Relaxed point defects in ZrSc4N5 (I4/m)

Each is one defect in a periodic cell, named by the atoms that it adds and removes. Nearby atoms may have rearranged, and its site needn't be the most stable one. Unless it was free, the lattice is the bulk crystal's, which may come from another functional.

One N vacancy (N39Sc32Zr8), relaxed in r2SCAN+rVV10:
79
Lattice="-7.1215 7.1215 0 7.1215 0 9.0085 14.2431 14.2431 18.017" pbc="T T T"
N -1.433 4.269 2.251
Sc -4.97 7.829 2.335
Sc 1.408 2.862 4.509
N 3.561 3.56 4.503
N 0.707 4.993 4.503
N -2.13 6.413 4.505
Zr -0.009 7.117 4.497
Sc -2.844 8.538 4.511
Zr 3.562 3.554 6.744
Sc 2.151 7.829 6.673
N 4.269 1.432 6.754
Sc 0.71 4.98 6.761
N 2.852 5.696 6.762
N 0.004 7.124 6.765
Sc -0.703 9.268 6.761
N -1.433 11.39 6.758
N 6.425 2.123 9.009
N 3.557 3.572 9.009
Sc 5.706 4.271 9.009
Sc 2.876 5.634 9.009
N 4.979 6.42 9.009
Sc 4.361 8.56 9.009
Sc 1.384 10.06 9.009
N 3.554 10.668 9.009
N 0.71 12.104 9.009
N 8.559 2.844 11.252
Sc 7.827 4.981 11.272
Sc 4.968 6.415 11.256
N 7.121 7.122 11.26
N 4.259 8.552 11.25
Sc 6.425 9.273 11.272
Zr 3.56 10.679 11.258
N 5.688 11.39 11.259
N 2.852 12.809 11.259
Sc 2.149 14.95 11.261
Sc 9.977 5.701 13.508
N 9.25 7.829 13.524
N 6.413 9.249 13.511
Sc 8.529 9.983 13.508
N 10.682 10.681 13.514
Sc 5.71 11.389 13.512
N 7.828 12.115 13.514
N 4.991 13.534 13.512
Zr 7.112 14.239 13.52
Sc 4.278 15.659 13.506
Sc 12.09 6.415 15.77
N 11.38 8.552 15.776
N 8.559 9.965 15.774
Zr 10.681 10.679 15.768
Sc 7.827 12.102 15.753
N 9.974 12.809 15.766
N 7.121 14.243 15.766
Sc 9.271 14.95 15.764
Sc 6.425 16.395 15.754
N 5.688 18.512 15.767
N 13.524 9.249 18.017
Sc 12.834 11.387 18.017
Sc 9.979 12.842 18.017
N 12.126 13.537 18.017
Zr 7.137 14.237 18.017
Zr 14.158 14.219 18.017
N 9.253 14.953 18.017
Sc 11.375 15.667 18.017
Sc 8.532 17.087 18.017
N 7.833 19.251 18.017
N 15.676 9.975 20.27
Sc 14.953 12.101 20.265
Sc 12.088 13.535 20.285
N 14.247 14.245 20.261
N 11.391 15.675 20.271
Sc 13.54 16.39 20.265
Zr 10.683 17.797 20.282
N 9.973 19.939 20.263
Sc 17.099 12.822 22.526
N 16.372 14.951 22.51
N 13.534 16.371 22.523
Sc 12.831 18.511 22.522
Sc 19.209 13.535 24.757
N 15.676 17.097 24.773
